Relaxed structures from a DFT study of these cases:
- an O vacancy with added H near the interface of La-doped HfO2/SiO2 on Si(001)
- an O vacancy near the interface of La-doped HfO2/SiO2 on Si(001)

They can include metastable forms and reference structures, such as a clean host or a free molecule. Learned potentials proposed many of the starting structures, and made any amorphous part.

A periodic cell (H5Hf29La4O128Si122, net moment 1 μB), relaxed in r2SCAN:
288
Lattice="10.8885 0 0 0 10.8885 0 -0.2157 0.2866 38.3443" pbc="T T T"
Si 7.367 1.509 0.157
Si 3.577 9.477 0.336
Si 6.451 6.616 0.358
Si 9.263 3.976 0.482
Si 4.325 4.367 0.521
Si 1.657 7.029 0.467
Si 9.982 10.051 0.531
Si 0.716 0.965 0.644
Si 5.54 2.632 1.504
Si 5.335 8.328 1.551
Si 8.03 5.512 1.725
Si 0.005 8.213 1.672
Si 2.521 0.036 1.812
Si 8.261 0.096 1.801
Si 10.77 2.791 1.832
Si 2.785 5.529 1.853
Si 4.054 1.424 2.958
Si 9.457 6.883 3.009
Si 6.743 9.608 2.979
Si 6.735 4.06 3.053
Si 1.328 4.155 3.093
Si 4.089 6.981 3.123
Si 1.265 9.532 3.195
Si 9.45 1.492 3.258
Si 5.377 0.067 4.367
Si 2.708 2.773 4.394
Si 5.407 5.502 4.398
Si 10.817 5.528 4.402
Si 8.095 8.239 4.372
Si 10.819 0.059 4.507
Si 8.056 2.822 4.536
Si 2.676 8.229 4.513
Si 1.34 1.424 5.804
Si 6.691 1.414 5.813
Si 4.02 4.164 5.767
Si 9.471 4.189 5.811
Si 1.283 6.857 5.812
Si 6.774 6.857 5.769
Si 4.044 9.62 5.802
Si 9.428 9.581 5.796
Si 10.832 2.798 7.13
Si 2.649 5.491 7.141
Si 5.396 8.223 7.122
Si 10.81 8.239 7.146
Si 8.078 10.94 7.141
Si 2.683 0.069 7.174
Si 5.348 2.801 7.151
Si 8.119 5.534 7.173
Si 4.006 1.448 8.537
Si 9.448 1.425 8.48
Si 1.293 4.144 8.509
Si 6.735 4.151 8.505
Si 4.018 6.867 8.484
Si 9.47 6.897 8.531
Si 1.297 9.589 8.516
Si 6.736 9.585 8.508
Si -0.055 0.103 9.845
Si 5.395 0.084 9.851
Si 2.616 2.78 9.878
Si 8.063 2.752 9.851
Si -0.048 5.525 9.851
Si 5.372 5.517 9.856
Si 2.656 8.203 9.86
Si 8.093 8.245 9.867
Si 9.461 4.126 11.134
Si 3.996 4.136 11.198
Si 6.736 6.877 11.223
Si 4.029 9.607 11.171
Si 9.451 9.648 11.18
Si 1.27 1.447 11.279
Si 6.698 1.428 11.291
Si 1.315 6.838 11.26
Si 8.096 5.428 12.479
Si -0.071 8.287 12.491
Si 5.379 8.28 12.543
Si 2.699 10.953 12.549
Si 5.255 2.78 12.63
Si 10.761 2.844 12.592
Si 2.666 5.421 12.623
Si 8.123 10.976 12.604
Si 9.477 6.831 13.74
Si 6.692 4.148 13.894
Si 4.041 6.877 13.869
Si 1.303 9.63 13.868
Si 9.416 1.509 13.998
Si 6.752 9.614 13.952
Si 3.889 1.423 14.094
Si 1.285 4.059 14.062
Si 0.307 0.467 15.088
Si 0.215 5.855 15.112
Si 7.915 7.903 15.071
Si 2.468 8.036 15.131
Si 5.629 5.78 15.189
Si 5.603 0.308 15.277
Si 7.752 2.612 15.306
Si 1.967 2.173 15.405
O 1.332 6.955 15.616
O 6.791 6.865 15.682
O 6.682 1.447 15.787
H 5.03 5.206 16.425
O 8.845 8.368 16.358
H -0.09 10.868 16.43
O 10.417 5.439 16.547
O 3.163 8.564 16.535
O 8.196 3.409 16.686
O 5.02 10.496 16.657
O 1.998 2.351 17.104
Si 3.773 9.787 17.37
O 2.608 10.816 17.742
Si 8.876 8.311 17.941
Si 10.478 5.628 18.118
Si 8.11 3.968 18.184
Si 1.885 1.255 18.308
O 7.213 5.313 18.373
O 7.409 7.988 18.542
O 9.409 9.731 18.457
O 9.849 7.104 18.575
O 0.347 0.823 18.69
O 9.586 4.417 18.723
O 1.072 5.594 18.767
O 4.301 9.203 18.816
O 7.467 2.824 19.115
O 5.158 6.702 19.087
Si 6.781 6.632 19.193
Si 10.253 10.682 19.449
O 2.559 1.701 19.725
Si 4.235 7.853 19.73
O 5.652 1.013 19.897
O 2.758 7.233 20.003
Si 2.001 5.793 20.062
O 3.143 4.657 20.159
Si 6.497 2.315 20.282
O 0.229 9.565 20.321
O 9.276 0.57 20.446
O 5.541 3.614 20.699
O 7.23 6.668 20.759
O 2.784 9.923 20.878
O 5.024 8.457 21.039
Hf 4.677 10.586 21.018
O 0.552 3.127 21.269
Si 4.207 4.322 21.329
O 1.008 5.71 21.379
La 9.866 7.429 21.401
Si 1.34 9.8 21.519
Hf 2.088 1.966 21.637
O 7.37 2.118 21.644
O 9.443 5.021 21.637
O 8.379 9.157 21.67
Si 0.024 4.456 21.975
Hf 8.243 0.282 22.093
O 4.805 5.614 22.096
O 0.996 0.338 22.256
O 3.874 0.917 22.337
Hf 6.686 8.281 22.325
O 3.436 3.4 22.41
O 6.225 10.389 22.355
La 7.257 4.605 22.473
O 1.069 8.572 22.493
O 7.646 6.767 23.216
O 9.496 0.565 23.534
O 0.069 4.216 23.564
O 10.106 7.438 23.704
O 5.169 8.15 23.842
O 2.504 6.741 23.922
O 1.918 1.983 23.963
Hf 4.395 6.378 23.97
O 5.812 2.416 24.148
Hf 3.954 1.754 24.18
Hf 0.364 0.817 24.431
O 7.482 9.09 24.361
O 5.996 5.05 24.462
Hf 0.991 7.942 24.487
Hf 8.566 7.449 24.956
O 1.251 9.994 24.997
O 4.064 10.824 25.058
Hf 5.804 9.751 25.258
Hf 10.666 4.3 25.503
O 8.89 5.427 25.528
O 0.585 6.141 25.547
O 10.359 2.159 25.704
Hf 5.985 3.581 25.796
O 4.15 6.029 25.973
O 4.165 2.683 26.203
O 9.826 8.445 26.204
O 2.144 8.014 26.331
O 7.722 3.003 26.489
O 4.808 8.687 26.606
Hf 2.745 9.905 26.596
O 6.652 10.913 26.629
O 1.506 4.063 26.726
Hf 2.217 6.017 26.677
O 7.379 7.347 26.817
O 1.797 0.814 27.022
O 6.259 5.021 27.344
Hf 5.438 6.902 27.398
Hf 9.197 1.973 27.455
O 9.894 4.099 27.528
Hf 8.264 5.396 27.522
O 9.719 10.901 27.717
Hf 3.262 1.91 27.884
Hf 9.077 8.768 28.009
O 4.122 10.863 27.953
H 3.98 4.753 28.356
O 3.823 5.708 28.397
O 1.138 6.139 28.387
Hf 6.193 0.306 28.531
O 1.807 9.519 28.494
O 9.234 6.781 28.643
Hf 0.716 4.058 28.746
O -0.1 2.154 28.794
O 7.664 1.73 28.963
O 7.447 9.546 29.005
O 5.101 2.102 29.065
O 2.573 3.383 29.11
Hf 0.456 11.067 29.053
O 8.049 4.615 29.417
O 5.787 7.167 29.361
O 10.434 9.159 29.464
O 2.387 0.892 29.661
Hf 1.225 7.701 29.717
O 3.325 7.917 29.685
Hf 3.296 9.969 30.043
Hf 6.758 3.247 30.146
O 5.305 10.184 30.162
Hf 4.185 6.17 30.439
O 5.163 4.419 30.492
O 0.016 4.62 30.614
Hf 6.523 8.61 30.66
O 2.184 5.855 30.838
Hf 9.127 5.859 30.804
O 8.15 7.586 30.895
O -0.157 7.129 30.99
O 0.057 0.495 31.106
La 3.646 2.289 31.2
O 1.655 9.106 31.245
O 6.143 1.979 31.665
O 1.262 2.907 31.754
O 7.931 4.204 31.82
Si 1.392 4.682 31.775
O 5.143 7.46 31.819
O 3.416 10.835 31.921
La 9.837 8.938 31.998
Si 0.142 1.746 32.142
O 9.511 2.259 32.237
O 3.076 4.37 32.447
O 7.294 9.56 32.465
O 9.309 6.467 32.903
Si 8.573 3.316 33.03
O 0.746 5.237 33.133
Hf 2.361 9.659 33.153
Si 6.086 1.942 33.295
Si 4.701 7.424 33.415
O 3.166 7.887 33.47
O 0.608 1.291 33.647
O 4.869 3.017 33.619
O 5.823 0.436 33.813
Si 4.029 4.44 33.775
O 4.89 5.834 33.771
O 7.457 2.522 33.888
Si 10.215 5.558 33.865
O 0.352 9.707 33.869
Si 6.556 9.851 33.902
O 9.448 4.141 34.08
O 5.589 8.55 34.158
O 3.13 10.646 34.669
Si 0.098 11.082 34.771
O 3.208 4.43 35.121
O 9.48 0.557 35.225
O 7.499 9.891 35.213
O 10.533 6.156 35.315
O 2.782 2.027 36.008
Si 2.667 0.409 36.06
O 1.046 10.996 36.07
Si 2.517 3.586 36.315
O 0.971 4.067 36.343
Si 8.319 10.846 36.251
Si 0.113 5.415 36.685
O 7.304 0.995 37.006
O 3.508 10.656 37.283
O 9.133 9.992 37.356
O 9.702 4.996 37.52
O 0.978 6.51 37.468
H 6.875 7.431 37.466
H 0.874 1.786 37.667
O 3.232 3.976 37.675
O 8.046 3.126 38.196
O 5.126 5.769 38.204
O 2.429 8.49 38.229

A periodic cell (H5Hf29La4O128Si122, charge -1), relaxed in r2SCAN:
288
Lattice="10.8885 0 0 0 10.8885 0 -0.2157 0.2866 38.3443" pbc="T T T"
Si 7.314 1.449 0.172
Si 6.382 6.534 0.323
Si 3.509 9.437 0.312
Si 9.217 3.916 0.502
Si 4.26 4.272 0.536
Si 1.619 6.955 0.491
Si 9.922 9.995 0.498
Si 0.668 0.906 0.624
Si 5.507 2.57 1.526
Si 5.291 8.275 1.516
Si 7.972 5.46 1.72
Si 10.844 8.161 1.66
Si 8.229 0.039 1.81
Si 10.733 2.725 1.834
Si 2.468 10.874 1.809
Si 2.755 5.467 1.879
Si 4.01 1.364 2.957
Si 9.411 6.829 2.994
Si 6.705 9.541 2.96
Si 6.699 4.005 3.058
Si 1.29 4.091 3.094
Si 4.066 6.933 3.114
Si 1.221 9.476 3.186
Si 9.42 1.429 3.261
Si 2.674 2.717 4.397
Si 5.378 5.454 4.401
Si 10.778 5.473 4.391
Si 8.058 8.185 4.365
Si 5.343 10.892 4.354
Si 8.031 2.768 4.535
Si 2.644 8.178 4.501
Si 10.79 10.891 4.514
Si 1.315 1.368 5.803
Si 6.662 1.354 5.798
Si 3.991 4.112 5.76
Si 9.446 4.134 5.807
Si 1.254 6.801 5.795
Si 6.75 6.803 5.767
Si 9.396 9.523 5.789
Si 4.016 9.563 5.792
Si 5.327 2.748 7.141
Si 10.811 2.747 7.13
Si 2.623 5.441 7.135
Si 5.372 8.172 7.12
Si 10.788 8.185 7.138
Si 8.053 10.888 7.136
Si 8.099 5.481 7.171
Si 2.666 10.904 7.171
Si 3.99 1.397 8.528
Si 9.429 1.371 8.474
Si 1.274 4.094 8.504
Si 6.716 4.097 8.495
Si 3.998 6.813 8.477
Si 9.454 6.843 8.524
Si 1.28 9.535 8.505
Si 6.714 9.536 8.501
Si 8.051 2.705 9.85
Si 10.821 10.937 9.84
Si 2.608 2.736 9.873
Si 5.357 5.464 9.852
Si 10.823 5.474 9.853
Si 2.643 8.155 9.858
Si 8.08 8.198 9.863
Si 5.381 10.927 9.851
Si 9.448 4.075 11.137
Si 3.988 4.087 11.197
Si 6.728 6.825 11.213
Si 4.021 9.557 11.164
Si 9.444 9.595 11.175
Si 1.262 1.397 11.264
Si 6.69 1.383 11.287
Si 1.303 6.788 11.255
Si 8.087 5.382 12.491
Si 5.381 8.236 12.541
Si 10.802 8.231 12.496
Si 2.696 10.906 12.545
Si 5.254 2.738 12.638
Si 10.758 2.796 12.593
Si 2.662 5.373 12.623
Si 8.129 10.934 12.6
Si 9.473 6.772 13.753
Si 6.686 4.106 13.909
Si 4.041 6.832 13.857
Si 1.287 9.591 13.85
Si 6.766 9.57 13.938
Si 9.418 1.464 14.002
Si 3.896 1.37 14.088
Si 1.285 4.01 14.059
Si 0.302 0.414 15.093
Si 0.22 5.798 15.136
Si 7.929 7.87 15.089
Si 2.474 8.011 15.109
Si 5.619 5.744 15.206
Si 5.624 0.263 15.268
Si 7.773 2.591 15.334
Si 1.973 2.121 15.411
O 1.343 6.916 15.548
O 6.779 6.839 15.642
O 6.696 1.414 15.748
O 8.878 8.33 16.332
H 5.013 5.18 16.437
H 10.79 10.802 16.423
O 3.173 8.546 16.477
O 10.482 5.387 16.571
O 5.062 10.418 16.605
O 8.229 3.396 16.676
O 2.019 2.31 17.063
Si 3.814 9.731 17.361
O 2.679 10.804 17.672
Si 8.895 8.299 17.942
Si 8.141 3.955 18.203
Si 10.523 5.612 18.159
Si 1.925 1.213 18.307
O 7.237 5.294 18.324
O 9.384 9.752 18.39
O 9.888 7.096 18.525
O 7.413 7.945 18.463
O 0.381 0.762 18.586
O 9.617 4.402 18.721
O 4.402 9.094 18.722
O 1.108 5.548 18.804
O 7.539 2.785 19.096
O 5.192 6.654 19.101
Si 6.813 6.605 19.196
Si 10.313 10.622 19.414
O 2.605 1.696 19.671
O 5.683 1.06 19.795
Si 4.268 7.818 19.759
O 2.804 7.157 19.982
Si 2.055 5.724 20.114
O 0.333 9.421 20.085
O 3.199 4.588 20.191
Si 6.586 2.28 20.298
O 9.403 0.519 20.456
O 5.66 3.601 20.717
O 7.327 6.668 20.719
O 2.922 9.735 20.661
Hf 4.762 10.583 20.909
O 5.103 8.423 21.022
O 0.581 3.131 21.294
Si 4.302 4.275 21.347
Si 1.457 9.72 21.281
O 1.072 5.671 21.425
La 9.951 7.392 21.456
Hf 2.101 1.937 21.641
O 7.488 2.051 21.628
O 8.543 9.164 21.607
O 9.492 4.992 21.679
O 1.073 0.288 21.829
Si 0.066 4.432 22.049
O 4.882 5.599 22.067
O 6.38 10.426 22.09
Hf 8.436 0.25 22.167
O 3.895 0.831 22.201
Hf 6.8 8.359 22.277
O 1.121 8.591 22.348
O 3.572 3.331 22.424
La 7.315 4.575 22.589
O 7.791 6.852 23.169
O 9.77 0.648 23.574
O 0.105 4.231 23.639
O 2.685 6.988 23.717
O 10.239 7.542 23.71
O 1.956 1.849 23.832
Hf 4.516 6.454 23.907
O 5.394 8.194 23.882
Hf 4.153 1.708 24.067
O 5.93 2.525 24.136
O 7.634 9.366 24.132
O 6.078 5.132 24.442
Hf 1.171 8.059 24.392
Hf 0.457 0.969 24.735
Hf 8.643 7.648 24.895
O 1.469 10.097 24.938
O 4.41 10.799 24.989
O 0.792 6.243 25.408
Hf 6.065 9.609 25.44
Hf 10.716 4.513 25.588
O 8.998 5.706 25.647
O 10.375 2.429 25.796
O 3.954 2.693 25.83
Hf 5.856 3.716 25.875
O 4.154 6.004 25.856
O 9.779 8.8 26.087
O 2.181 8.121 26.304
O 7.071 7.888 26.36
O 7.59 2.998 26.507
Hf 2.908 10.021 26.523
Hf 2.301 6.136 26.741
O 4.649 8.785 26.688
O 1.5 4.231 26.844
O 1.848 0.949 26.979
O 7.113 10.537 26.975
O 6.462 5.347 27.16
Hf 5.347 6.993 27.335
O 9.811 0.349 27.544
Hf 9.171 2.276 27.526
H 4.992 3.514 27.637
Hf 8.357 5.649 27.633
O 4.419 0.322 27.656
O 9.897 4.313 27.653
Hf 3.532 2.161 27.781
Hf 8.862 9.323 27.752
O 3.753 6.036 28.276
O 8.919 7.34 28.344
O 1.011 6.302 28.379
O 1.959 9.645 28.444
Hf 6.243 0.388 28.71
Hf 0.605 0.422 28.823
O -0.019 2.364 28.829
Hf 0.866 4.229 28.907
O 7.704 1.899 29.051
O 2.636 3.375 29.118
O 10.437 9.446 29.192
O 5.737 7.306 29.294
O 5.153 2.053 29.381
O 7.987 4.848 29.531
Hf 1.011 7.938 29.525
O 7.62 9.837 29.491
O 2.514 0.925 29.626
O 3.033 7.931 29.986
O 5.167 10.127 30.072
Hf 4.08 6.167 30.215
Hf 3.179 9.982 30.188
Hf 6.75 3.347 30.262
O 5.141 4.481 30.584
O 2.176 5.394 30.67
Hf 6.45 8.608 30.7
O -0.12 4.647 30.791
O 10.581 7.274 30.826
O 0.021 0.602 30.963
Hf 9.072 5.874 31.043
O 8.042 7.558 31.02
La 3.636 2.35 31.199
O 1.371 9.252 31.252
La 9.687 9.286 31.584
O 6.135 2.042 31.8
O 1.187 2.888 31.811
O 5.045 7.417 31.786
Si 1.34 4.606 31.857
O 7.908 4.172 31.951
O 3.307 10.788 32.033
Si 0.069 1.726 32.11
O 9.411 2.147 32.302
O 7.153 9.628 32.507
O 2.973 4.296 32.651
O 9.263 6.384 33.016
Si 8.559 3.25 33.125
Hf 2.145 9.582 33.133
O 0.77 5.308 33.196
Si 4.566 7.422 33.35
Si 6.049 1.988 33.415
O 3.008 7.835 33.385
O 0.516 1.208 33.62
O 4.877 3.075 33.793
O 0.12 9.652 33.839
O 5.733 0.485 33.935
Si 3.987 4.461 33.886
Si 10.225 5.508 33.92
O 4.793 5.881 33.861
Si 6.4 9.862 33.923
O 7.441 2.518 34.039
O 9.541 4.038 34.123
O 5.397 8.584 34.133
O 2.986 10.503 34.693
Si -0.051 11.02 34.728
O 9.348 0.529 35.248
O 3.243 4.446 35.305
O 7.328 9.834 35.274
O 10.502 6.101 35.389
Si 2.526 0.339 36.019
O 2.701 1.956 35.992
O 0.896 10.967 36.053
Si 8.2 10.787 36.238
Si 2.479 3.506 36.35
O 0.926 3.977 36.397
Si 0.085 5.33 36.714
O 7.211 0.939 37.056
O 3.366 10.626 37.291
H 6.807 7.326 37.428
O 9.025 9.942 37.367
O 0.962 6.397 37.532
O 9.671 4.938 37.57
H 0.836 1.735 37.659
O 3.125 3.793 37.793
O 7.99 3.071 38.239
O 5.05 5.679 38.213
O 2.386 8.418 38.265

A periodic cell (H5Hf29La4O128Si122, charge -1), relaxed in r2SCAN:
288
Lattice="10.8885 0 0 0 10.8885 0 -0.2157 0.2866 38.3443" pbc="T T T"
Si 7.361 1.492 0.129
Si 6.419 6.576 0.315
Si 3.571 9.468 0.287
Si 9.273 3.952 0.483
Si 4.287 4.327 0.534
Si 1.66 6.995 0.45
Si 9.951 10.029 0.462
Si 0.693 0.95 0.589
Si 5.538 2.607 1.493
Si 5.325 8.306 1.517
Si 10.878 8.196 1.625
Si 8.016 5.495 1.696
Si 2.502 0.026 1.763
Si 8.256 0.072 1.776
Si 10.763 2.752 1.831
Si 2.778 5.516 1.87
Si 4.038 1.401 2.929
Si 6.736 9.581 2.947
Si 6.73 4.04 3.031
Si 9.446 6.868 2.975
Si 1.317 4.128 3.082
Si 4.09 6.971 3.109
Si 1.253 9.517 3.15
Si 9.44 1.456 3.244
Si 5.364 0.039 4.338
Si 2.701 2.748 4.38
Si 5.403 5.483 4.384
Si 10.801 5.507 4.379
Si 8.087 8.218 4.35
Si 8.05 2.797 4.518
Si 2.662 8.219 4.486
Si 10.814 10.918 4.492
Si 4.015 4.141 5.749
Si 1.335 1.398 5.786
Si 6.681 1.387 5.786
Si 9.464 4.164 5.792
Si 1.275 6.836 5.783
Si 6.772 6.834 5.752
Si 4.035 9.598 5.78
Si 9.422 9.554 5.778
Si 5.344 2.775 7.136
Si 10.826 2.773 7.117
Si 2.641 5.469 7.123
Si 5.388 8.199 7.107
Si 10.805 8.211 7.133
Si 8.071 10.916 7.125
Si 8.114 5.507 7.161
Si 2.679 10.933 7.161
Si 4.002 1.423 8.522
Si 9.443 1.399 8.467
Si 1.288 4.121 8.493
Si 6.73 4.123 8.491
Si 4.013 6.839 8.47
Si 9.467 6.868 8.517
Si 1.293 9.562 8.501
Si 6.728 9.562 8.491
Si 8.061 2.728 9.849
Si -0.056 5.495 9.847
Si 5.365 5.485 9.85
Si 5.391 10.949 9.845
Si 10.828 10.959 9.837
Si 2.616 2.759 9.868
Si 2.654 8.177 9.856
Si 8.088 8.219 9.857
Si 9.457 4.098 11.139
Si 3.995 4.105 11.198
Si 6.734 6.845 11.212
Si 4.029 9.58 11.164
Si 9.446 9.616 11.173
Si 1.268 1.419 11.262
Si 6.695 1.402 11.287
Si 1.31 6.808 11.252
Si 8.09 5.401 12.495
Si 10.802 8.247 12.493
Si 5.384 8.252 12.542
Si 2.697 10.926 12.545
Si 5.255 2.752 12.643
Si 10.76 2.812 12.598
Si 2.663 5.388 12.624
Si 8.127 10.949 12.606
Si 9.474 6.793 13.761
Si 1.286 9.606 13.846
Si 6.688 4.12 13.913
Si 4.041 6.848 13.857
Si 6.762 9.583 13.949
Si 9.416 1.479 14.007
Si 3.891 1.384 14.099
Si 1.284 4.025 14.069
Si 0.3 0.425 15.098
Si 0.214 5.811 15.145
Si 7.929 7.886 15.103
Si 2.466 8.023 15.105
Si 5.618 5.76 15.206
Si 5.609 0.265 15.286
Si 7.762 2.594 15.341
Si 1.966 2.134 15.429
O 1.338 6.929 15.556
O 6.78 6.85 15.651
O 6.686 1.417 15.754
H 5.009 5.194 16.435
O 8.864 8.346 16.359
H 10.786 10.805 16.425
O 3.165 8.567 16.467
O 10.465 5.394 16.576
O 5.047 10.434 16.634
O 8.201 3.381 16.7
O 2 2.32 17.088
Si 3.791 9.741 17.376
O 2.649 10.813 17.678
Si 8.881 8.289 17.968
Si 8.111 3.939 18.225
Si 10.501 5.602 18.167
Si 1.898 1.213 18.322
O 7.213 5.283 18.346
O 9.386 9.727 18.447
O 9.861 7.079 18.548
O 7.397 7.939 18.485
O 0.355 0.76 18.604
O 9.597 4.382 18.721
O 4.321 9.094 18.747
O 1.095 5.566 18.798
O 7.475 2.778 19.121
O 5.171 6.66 19.112
Si 6.791 6.6 19.209
Si 10.313 10.614 19.453
O 2.561 1.67 19.708
Si 4.263 7.829 19.781
O 5.713 0.942 19.908
O 2.8 7.167 20.038
Si 2.034 5.735 20.115
O 0.351 9.441 20.149
O 3.172 4.591 20.166
Si 6.549 2.241 20.333
O 9.408 0.518 20.493
O 5.554 3.504 20.738
O 7.296 6.642 20.736
O 2.925 9.743 20.839
O 5.147 8.449 21.014
Hf 4.755 10.578 21.115
O 0.517 3.097 21.268
Si 4.225 4.239 21.356
O 1.036 5.65 21.411
Si 1.429 9.697 21.396
La 9.912 7.381 21.502
O 9.461 4.983 21.621
Hf 2.028 1.916 21.655
O 7.474 2.056 21.652
O 8.475 9.183 21.673
O 1.041 0.257 21.98
Si 0.022 4.413 22.018
O 4.857 5.541 22.071
Hf 8.417 0.269 22.195
O 3.855 0.908 22.317
O 3.393 3.381 22.44
Hf 6.788 8.299 22.353
O 1.052 8.535 22.414
O 6.32 10.419 22.405
La 7.289 4.579 22.526
O 7.813 6.799 23.155
O 9.685 0.579 23.637
O 0.042 4.203 23.606
O 2.585 6.833 23.729
O 10.19 7.396 23.755
O 5.249 8.149 23.795
O 1.854 1.898 23.916
Hf 4.438 6.389 23.901
O 5.711 2.651 23.984
Hf 3.942 1.827 24.165
O 7.54 9.103 24.327
O 6.164 5.198 24.439
Hf 1.096 7.921 24.465
Hf 0.413 0.881 24.811
Hf 8.621 7.463 24.994
O 1.351 9.953 24.96
O 4.145 10.879 25.004
Hf 5.843 9.773 25.231
O 0.725 6.137 25.525
Hf 10.665 4.383 25.572
O 8.91 5.492 25.626
O 10.327 2.308 25.85
Hf 5.966 3.694 25.756
O 4.156 5.894 25.834
O 4.153 2.721 26.111
O 7.597 2.756 26.22
O 9.845 8.565 26.152
O 2.234 7.974 26.314
O 4.782 8.689 26.511
Hf 2.771 9.894 26.544
O 6.654 10.847 26.656
O 1.775 0.898 26.776
O 1.512 4.062 26.807
Hf 2.316 5.975 26.781
O 7.448 7.474 26.86
O 6.34 5.09 27.255
Hf 5.405 6.894 27.307
Hf 8.999 2.169 27.551
O 9.903 4.265 27.611
Hf 8.311 5.55 27.712
O 9.667 11.05 27.669
Hf 3.208 2.016 27.807
Hf 9.012 8.908 27.926
O 4.039 10.91 27.921
H 7.849 3.613 28.335
O 3.826 5.969 28.256
O 1.712 9.615 28.392
Hf 6.133 0.347 28.538
O 1.149 6.183 28.452
O 9.4 6.997 28.628
O 5.048 2.173 28.939
O 10.713 2.267 28.858
Hf 0.713 4.133 28.851
Hf 0.367 0.302 29.015
O 7.414 9.611 29.012
O 7.613 1.613 29.123
O 2.556 3.422 29.111
O 5.751 7.304 29.249
O 10.347 9.325 29.451
O 2.302 0.982 29.559
Hf 1.066 7.848 29.632
O 7.753 5.259 29.677
O 3.141 8.024 29.798
Hf 3.223 10.071 29.966
Hf 6.815 3.439 30.052
O 5.235 10.221 30.137
Hf 4.128 6.208 30.196
O 5.122 4.457 30.493
Hf 6.487 8.651 30.592
O -0.06 4.725 30.698
O 2.259 5.66 30.865
O 8.184 7.761 30.928
Hf 9.133 6.012 30.973
O -0.009 0.565 31.097
La 3.658 2.44 31.094
O -0.123 7.292 31.092
O 1.524 9.306 31.18
O 6.112 2.092 31.601
O 1.197 2.939 31.708
O 5.137 7.445 31.717
O 8 4.173 31.805
Si 1.362 4.682 31.851
La 9.786 9.206 31.883
O 3.365 10.945 31.856
Si 0.139 1.776 32.153
O 9.511 2.219 32.381
O 7.257 9.682 32.419
O 2.914 4.26 32.687
O 9.209 6.515 33.006
Hf 2.312 9.732 33.029
Si 8.556 3.314 33.064
Si 6.052 2.002 33.219
O 0.665 5.272 33.182
Si 4.654 7.469 33.278
O 3.125 7.966 33.32
O 4.893 3.09 33.644
O 0.66 1.3 33.652
O 5.753 0.503 33.766
Si 4.021 4.474 33.83
O 4.807 5.905 33.75
Si 6.481 9.918 33.819
O 7.421 2.519 33.891
Si 10.141 5.589 33.907
O 0.317 9.729 33.871
O 9.373 4.173 34.149
O 5.533 8.6 34.061
O 3.118 10.633 34.634
Si 0.108 11.095 34.753
O 9.491 0.58 35.247
O 7.422 9.951 35.166
O 3.398 4.472 35.307
O 10.489 6.171 35.37
Si 2.671 0.397 36.002
O 2.815 2.014 36.035
O 1.045 11.015 36.078
Si 8.286 10.855 36.183
Si 2.556 3.571 36.327
O 1.004 4.052 36.281
Si 0.139 5.378 36.659
O 7.293 1.001 37.005
O 9.062 9.976 37.326
O 3.505 10.636 37.257
H 6.836 7.379 37.42
O 1.021 6.444 37.48
H 0.833 1.817 37.631
O 9.765 4.944 37.557
O 3.109 3.894 37.8
O 8.031 3.12 38.221
O 5.083 5.726 38.208
O 2.433 8.46 38.239
